Relaxed structures: Fm-3m Ar(111) on Pnma Ca3AsN(100)

11 cells of Ar(111) on 2 of Ca3AsN(100), with [2-31] along [010]; the film is strained by +3.0% and −3.2% in the plane and +0.3% along its normal. The learned potential PET-MAD placed the film on the substrate, for up to three pairs of terminations. DFT then relaxed up to 6 Å on each side of the interface, with the rest of the substrate held and the rest of the film rigid, and the same atoms of each slab alone.

The interface (Ar77As28Ca84N28), relaxed in r2SCAN+rVV10:
217
Lattice="0 9.4959 0 -13.3986 0 0 0 0 57.6" pbc="T T F"
Ca -12.067 4.791 7.066
Ca -5.368 4.791 7.066
Ca -12.066 9.459 7.064
Ca -5.367 9.459 7.064
N -10.178 4.778 8.221
N -3.478 4.778 8.221
Ca -9.724 7.122 8.177
Ca -3.025 7.122 8.177
N -10.178 9.465 8.22
N -3.478 9.465 8.22
Ca -9.992 2.374 8.258
Ca -3.293 2.374 8.258
As -13.2 2.375 8.361
As -6.501 2.375 8.361
As -13.272 7.126 8.436
As -6.572 7.126 8.436
Ca -8.108 0.105 9.571
Ca -1.409 0.105 9.571
Ca -8.109 4.642 9.572
Ca -1.409 4.642 9.572
Ca -11.462 4.881 10.182
Ca -4.763 4.881 10.182
Ca -11.464 9.361 10.181
Ca -4.764 9.361 10.181
Ca -13.212 2.374 11.547
As -10.001 2.375 11.479
Ca -6.512 2.374 11.547
As -3.301 2.375 11.479
Ca -6.927 7.122 11.548
Ca -0.228 7.122 11.548
N -6.713 4.754 11.557
N -0.013 4.754 11.557
N -6.712 9.49 11.557
N -0.013 9.49 11.557
As -10.034 7.123 11.672
As -3.335 7.123 11.672
Ca -8.574 0.17 13.006
Ca -1.874 0.17 13.006
Ca -8.574 4.578 13.006
Ca -1.874 4.578 13.006
Ca -11.923 4.918 13.405
Ca -5.224 4.918 13.405
Ca -11.923 9.326 13.405
Ca -5.224 9.326 13.405
As -6.706 2.374 14.793
As -0.006 2.374 14.793
Ca -9.815 7.122 14.849
Ca -3.116 7.122 14.849
N -10.049 0 14.878
N -3.35 0 14.878
Ca -10.283 2.374 14.908
Ca -3.583 2.374 14.908
N -10.049 4.748 14.878
N -3.35 4.748 14.878
As -13.392 7.122 14.964
As -6.693 7.122 14.964
Ca -8.175 0.17 16.352
Ca -1.475 0.17 16.352
Ca -8.175 4.578 16.352
Ca -1.475 4.578 16.352
Ca -11.524 4.918 16.75
Ca -4.825 4.918 16.75
Ca -11.524 9.326 16.75
Ca -4.825 9.326 16.75
As -10.043 2.374 18.138
As -3.343 2.374 18.138
N -6.699 0 18.224
N 0 0 18.224
N -6.699 4.748 18.224
N 0 4.748 18.224
Ca -6.933 7.122 18.194
Ca -0.234 7.122 18.194
Ca -13.165 2.374 18.253
Ca -6.466 2.374 18.253
As -10.055 7.122 18.309
As -3.356 7.122 18.309
Ca -8.574 0.17 19.697
Ca -1.874 0.17 19.697
Ca -8.574 4.578 19.697
Ca -1.874 4.578 19.697
Ca -11.923 4.918 20.096
Ca -5.224 4.918 20.096
Ca -11.923 9.326 20.096
Ca -5.224 9.326 20.096
As -6.706 2.374 21.483
As -0.006 2.374 21.483
Ca -9.815 7.122 21.539
Ca -3.116 7.122 21.539
N -10.049 0 21.569
N -3.35 0 21.569
Ca -10.283 2.374 21.598
Ca -3.583 2.374 21.598
N -10.049 4.748 21.569
N -3.35 4.748 21.569
As -13.392 7.122 21.655
As -6.693 7.122 21.655
Ca -8.175 0.17 23.042
Ca -1.475 0.17 23.042
Ca -8.175 4.578 23.042
Ca -1.475 4.578 23.042
Ca -11.524 4.918 23.441
Ca -4.825 4.918 23.441
Ca -11.524 9.326 23.441
Ca -4.825 9.326 23.441
As -10.078 2.373 24.804
As -3.377 2.375 24.802
N -13.392 0.007 24.91
N -6.692 0.008 24.911
Ca -13.181 2.374 24.911
Ca -6.478 2.374 24.911
N -13.392 4.741 24.91
N -6.692 4.741 24.91
Ca -6.878 7.122 24.91
Ca -0.18 7.121 24.906
As -10.1 7.123 24.986
As -3.401 7.122 24.985
Ca -8.637 0.13 26.273
Ca -1.946 0.126 26.264
Ca -8.64 4.619 26.269
Ca -1.94 4.622 26.273
Ca -11.993 4.847 26.881
Ca -5.294 4.845 26.881
Ca -11.991 9.397 26.876
Ca -5.295 9.4 26.882
As -6.814 2.374 28.052
As -0.113 2.377 28.05
As -6.869 7.122 28.128
As -0.174 7.12 28.12
N -9.899 0.027 28.248
N -3.204 0.027 28.24
Ca -10.342 2.374 28.25
N -9.904 4.722 28.241
N -3.203 4.721 28.247
Ca -10.083 7.122 28.162
Ca -3.39 7.122 28.167
Ca -3.642 2.374 28.259
Ca -7.997 0.035 29.381
Ca -1.289 0.037 29.356
Ca -8.002 4.711 29.374
Ca -1.301 4.715 29.379
Ar -3.818 2.51 31.981
Ar -5.03 8.583 32.006
Ar -11.141 0.924 32.119
Ar -6.184 5.122 32.09
Ar -9.827 4.314 32.244
Ar -2.547 6.079 32.177
Ar -12.213 6.944 32.164
Ar -8.697 7.782 32.214
Ar -7.468 1.647 32.324
Ar -0.135 3.528 32.322
Ar -1.316 0.019 32.445
Ar -5.32 1.209 35.149
Ar -4.13 4.656 35.087
Ar -6.567 7.258 35.119
Ar -9.028 0.355 35.223
Ar -1.703 2.121 35.25
Ar -11.427 2.974 35.213
Ar -7.76 3.815 35.201
Ar -0.452 5.619 35.197
Ar -10.208 6.407 35.204
Ar -2.96 8.103 35.212
Ar -12.611 9.029 35.228
Ar -3.279 0.749 38.201
Ar -13.023 1.612 38.201
Ar -9.369 2.475 38.201
Ar -5.715 3.338 38.201
Ar -2.061 4.202 38.201
Ar -11.805 5.065 38.201
Ar -8.151 5.928 38.201
Ar -4.497 6.791 38.201
Ar -0.843 7.655 38.201
Ar -10.587 8.518 38.201
Ar -6.933 9.381 38.201
Ar -1.249 0.173 41.199
Ar -10.993 1.036 41.199
Ar -7.339 1.899 41.199
Ar -3.685 2.763 41.199
Ar -0.031 3.626 41.199
Ar -9.775 4.489 41.199
Ar -6.121 5.353 41.199
Ar -2.467 6.216 41.199
Ar -12.211 7.079 41.199
Ar -8.557 7.942 41.199
Ar -4.903 8.806 41.199
Ar -8.963 0.461 44.197
Ar -5.309 1.324 44.197
Ar -1.655 2.187 44.197
Ar -11.399 3.05 44.197
Ar -7.745 3.914 44.197
Ar -4.091 4.777 44.197
Ar -0.437 5.64 44.197
Ar -10.181 6.504 44.197
Ar -6.527 7.367 44.197
Ar -2.873 8.23 44.197
Ar -12.617 9.093 44.197
Ar -3.287 0.797 47.348
Ar -13.031 1.661 47.348
Ar -9.377 2.524 47.348
Ar -5.723 3.387 47.348
Ar -2.069 4.25 47.348
Ar -11.813 5.114 47.348
Ar -8.159 5.977 47.348
Ar -4.505 6.84 47.348
Ar -0.851 7.703 47.348
Ar -10.595 8.567 47.348
Ar -6.941 9.43 47.348
Ar -1.278 0.208 50.445
Ar -11.023 1.071 50.445
Ar -7.368 1.935 50.445
Ar -3.714 2.798 50.445
Ar -0.06 3.661 50.445
Ar -9.804 4.525 50.445
Ar -6.15 5.388 50.445
Ar -2.496 6.251 50.445
Ar -12.24 7.114 50.445
Ar -8.586 7.978 50.445
Ar -4.932 8.841 50.445

The strained slab of Fm-3m Ar(111) alone (Ar77), relaxed in r2SCAN+rVV10:
77
Lattice="0 9.4959 0 -13.3986 0 0 0 0 32" pbc="T T F"
Ar -8.252 0.795 6.587
Ar -4.597 1.666 6.581
Ar -0.94 2.527 6.58
Ar -10.691 3.398 6.587
Ar -7.04 4.26 6.588
Ar -3.375 5.108 6.588
Ar -13.12 5.983 6.596
Ar -9.47 6.848 6.58
Ar -5.81 7.707 6.588
Ar -2.142 8.566 6.588
Ar -11.9 9.433 6.581
Ar -6.239 0.182 9.666
Ar -2.595 1.049 9.659
Ar -12.329 1.907 9.66
Ar -8.678 2.766 9.662
Ar -5.021 3.622 9.666
Ar -1.376 4.507 9.662
Ar -11.114 5.357 9.661
Ar -7.465 6.221 9.657
Ar -3.808 7.09 9.664
Ar -0.157 7.945 9.656
Ar -9.891 8.815 9.657
Ar -6.769 0.05 13.176
Ar -3.115 0.913 13.176
Ar -12.859 1.776 13.176
Ar -9.205 2.64 13.176
Ar -5.551 3.503 13.176
Ar -1.897 4.366 13.176
Ar -11.641 5.229 13.176
Ar -7.987 6.093 13.176
Ar -4.333 6.956 13.176
Ar -0.679 7.819 13.176
Ar -10.423 8.682 13.176
Ar -1.085 0.338 16.174
Ar -10.829 1.201 16.174
Ar -7.175 2.064 16.174
Ar -3.521 2.927 16.174
Ar -13.265 3.791 16.174
Ar -9.611 4.654 16.174
Ar -5.957 5.517 16.174
Ar -2.303 6.38 16.174
Ar -12.047 7.244 16.174
Ar -8.393 8.107 16.174
Ar -4.739 8.97 16.174
Ar -8.799 0.625 19.173
Ar -5.145 1.489 19.173
Ar -1.491 2.352 19.173
Ar -11.235 3.215 19.173
Ar -7.581 4.078 19.173
Ar -3.927 4.942 19.173
Ar -0.273 5.805 19.173
Ar -10.017 6.668 19.173
Ar -6.363 7.531 19.173
Ar -2.709 8.395 19.173
Ar -12.453 9.258 19.173
Ar -6.777 0.099 22.324
Ar -3.123 0.962 22.324
Ar -12.867 1.825 22.324
Ar -9.213 2.688 22.324
Ar -5.559 3.552 22.324
Ar -1.905 4.415 22.324
Ar -11.649 5.278 22.324
Ar -7.995 6.141 22.324
Ar -4.341 7.005 22.324
Ar -0.687 7.868 22.324
Ar -10.431 8.731 22.324
Ar -1.114 0.373 25.42
Ar -10.858 1.236 25.42
Ar -7.204 2.099 25.42
Ar -3.55 2.963 25.42
Ar -13.295 3.826 25.42
Ar -9.64 4.689 25.42
Ar -5.986 5.552 25.42
Ar -2.332 6.416 25.42
Ar -12.076 7.279 25.42
Ar -8.422 8.142 25.42
Ar -4.768 9.005 25.42

The interface (Ar77As28Ca84N28), relaxed in r2SCAN+rVV10:
217
Lattice="0 9.4959 0 -13.3986 0 0 0 0 57.6" pbc="T T F"
Ca -7.816 0.003 7.034
Ca -1.116 0.003 7.034
Ca -12.214 4.774 7.12
Ca -5.515 4.774 7.12
Ca -10.19 2.331 8.213
Ca -3.49 2.331 8.213
N -10.305 4.74 8.248
N -3.606 4.74 8.248
Ca -9.93 7.116 8.246
Ca -3.23 7.116 8.246
N -9.724 9.48 8.178
N -3.025 9.48 8.178
As -13.325 2.322 8.441
As -6.625 2.322 8.441
As -13.395 7.115 8.466
As -6.695 7.115 8.466
Ca -8.221 4.609 9.635
Ca -1.522 4.609 9.635
Ca -11.745 9.379 9.84
Ca -5.046 9.379 9.84
Ca -8.408 0.146 10.044
Ca -1.708 0.146 10.044
Ca -11.526 4.861 10.226
Ca -4.826 4.861 10.226
As -10.049 2.382 11.536
As -3.35 2.382 11.536
Ca -13.172 2.372 11.62
Ca -6.473 2.372 11.62
N -6.735 4.745 11.624
N -0.036 4.745 11.624
Ca -6.896 7.112 11.581
Ca -0.197 7.112 11.581
N -13.391 9.489 11.639
N -6.692 9.489 11.639
As -10.073 7.176 11.655
As -3.374 7.176 11.655
Ca -8.574 0.17 13.068
Ca -1.874 0.17 13.068
Ca -8.574 4.578 13.068
Ca -1.874 4.578 13.068
Ca -11.923 4.918 13.467
Ca -5.224 4.918 13.467
Ca -11.923 9.326 13.467
Ca -5.224 9.326 13.467
N -10.049 0 14.94
N -3.35 0 14.94
As -6.706 2.374 14.854
As -0.006 2.374 14.854
N -10.049 4.748 14.94
N -3.35 4.748 14.94
Ca -9.815 7.122 14.911
Ca -3.116 7.122 14.911
Ca -10.283 2.374 14.969
Ca -3.583 2.374 14.969
As -13.392 7.122 15.026
As -6.693 7.122 15.026
Ca -8.175 0.17 16.413
Ca -1.475 0.17 16.413
Ca -8.175 4.578 16.413
Ca -1.475 4.578 16.413
Ca -11.524 4.918 16.812
Ca -4.825 4.918 16.812
Ca -11.524 9.326 16.812
Ca -4.825 9.326 16.812
As -10.043 2.374 18.199
As -3.343 2.374 18.199
N -6.699 0 18.285
N 0 0 18.285
Ca -13.165 2.374 18.314
Ca -6.466 2.374 18.314
N -6.699 4.748 18.285
N 0 4.748 18.285
Ca -6.933 7.122 18.256
Ca -0.234 7.122 18.256
As -10.055 7.122 18.371
As -3.356 7.122 18.371
Ca -8.574 0.17 19.758
Ca -1.874 0.17 19.758
Ca -8.574 4.578 19.758
Ca -1.874 4.578 19.758
Ca -11.923 4.918 20.157
Ca -5.224 4.918 20.157
Ca -11.923 9.326 20.157
Ca -5.224 9.326 20.157
As -6.706 2.374 21.545
As -0.006 2.374 21.545
N -10.049 0 21.63
N -3.35 0 21.63
N -10.049 4.748 21.63
N -3.35 4.748 21.63
Ca -9.815 7.122 21.601
Ca -3.116 7.122 21.601
Ca -10.283 2.374 21.66
Ca -3.583 2.374 21.66
As -13.392 7.122 21.716
As -6.693 7.122 21.716
Ca -8.175 0.17 23.104
Ca -1.475 0.17 23.104
Ca -8.175 4.578 23.104
Ca -1.475 4.578 23.104
Ca -11.524 4.918 23.502
Ca -4.825 4.918 23.502
Ca -11.524 9.326 23.502
Ca -4.825 9.326 23.502
As -10.034 2.322 24.945
As -3.336 2.32 24.943
N -6.707 0.005 24.955
N -0.006 0.007 24.955
Ca -13.208 2.384 25.003
Ca -6.513 2.384 25.006
N -13.372 4.748 24.965
N -6.673 4.748 24.967
Ca -6.914 7.124 24.957
Ca -0.213 7.124 24.958
As -10.056 7.123 25.058
As -3.355 7.123 25.057
Ca -1.885 4.646 26.351
Ca -8.586 4.652 26.354
Ca -11.683 9.366 26.54
Ca -4.988 9.366 26.541
Ca -8.342 0.1 26.728
Ca -1.643 0.104 26.724
Ca -11.892 4.871 26.938
Ca -5.193 4.875 26.94
As -6.706 2.37 28.138
As -0.012 2.385 28.137
As -6.78 7.17 28.156
As -0.07 7.171 28.156
Ca -10.155 2.378 28.321
Ca -3.457 2.377 28.309
N -9.794 4.753 28.346
N -3.098 4.756 28.339
Ca -9.932 7.163 28.343
Ca -3.22 7.164 28.33
N -10.39 0.013 28.426
N -3.681 0.009 28.418
Ca -7.867 4.728 29.446
Ca -1.173 4.732 29.446
Ca -12.321 0.003 29.531
Ca -5.605 9.486 29.537
Ar -10.123 2.44 32.142
Ar -12.534 4.974 32.105
Ar -7.706 9.399 32.123
Ar -5.163 6.796 32.229
Ar -1.648 7.598 32.25
Ar -4.062 0.765 32.346
Ar -2.761 4.134 32.297
Ar -8.876 5.942 32.294
Ar -0.426 1.47 32.353
Ar -6.429 3.415 32.355
Ar -11.377 8.408 32.362
Ar -9.718 0.361 35.213
Ar -12.158 2.935 35.212
Ar -1.174 5.536 35.227
Ar -7.265 7.287 35.212
Ar -6.093 1.229 35.26
Ar -2.425 2.093 35.298
Ar -8.519 3.817 35.251
Ar -4.83 4.705 35.279
Ar -10.956 6.374 35.255
Ar -3.624 8.141 35.26
Ar -13.396 8.968 35.292
Ar -11.776 0.855 38.254
Ar -8.122 1.718 38.254
Ar -4.468 2.582 38.254
Ar -0.813 3.445 38.254
Ar -10.558 4.308 38.254
Ar -6.904 5.171 38.254
Ar -3.249 6.035 38.254
Ar -12.994 6.898 38.254
Ar -9.34 7.761 38.254
Ar -5.685 8.624 38.254
Ar -2.031 9.488 38.254
Ar -4.061 0.567 41.252
Ar -0.407 1.431 41.252
Ar -10.152 2.294 41.252
Ar -6.498 3.157 41.252
Ar -2.843 4.02 41.252
Ar -12.588 4.883 41.252
Ar -8.934 5.747 41.252
Ar -5.279 6.61 41.252
Ar -1.625 7.473 41.252
Ar -11.37 8.337 41.252
Ar -7.716 9.2 41.252
Ar -9.746 0.28 44.25
Ar -6.092 1.143 44.25
Ar -2.437 2.006 44.25
Ar -12.182 2.869 44.25
Ar -8.528 3.732 44.25
Ar -4.873 4.596 44.25
Ar -1.219 5.459 44.25
Ar -10.964 6.322 44.25
Ar -7.31 7.186 44.25
Ar -3.655 8.049 44.25
Ar -0.001 8.912 44.25
Ar -11.768 0.806 47.401
Ar -8.113 1.669 47.401
Ar -4.459 2.533 47.401
Ar -0.805 3.396 47.401
Ar -10.549 4.259 47.401
Ar -6.895 5.122 47.401
Ar -3.241 5.986 47.401
Ar -12.986 6.849 47.401
Ar -9.332 7.712 47.401
Ar -5.677 8.576 47.401
Ar -2.023 9.439 47.401
Ar -4.032 0.532 50.498
Ar -0.378 1.395 50.498
Ar -10.122 2.258 50.498
Ar -6.468 3.122 50.498
Ar -2.814 3.985 50.498
Ar -12.558 4.848 50.498
Ar -8.904 5.712 50.498
Ar -5.25 6.575 50.498
Ar -1.596 7.438 50.498
Ar -11.34 8.301 50.498
Ar -7.686 9.165 50.498
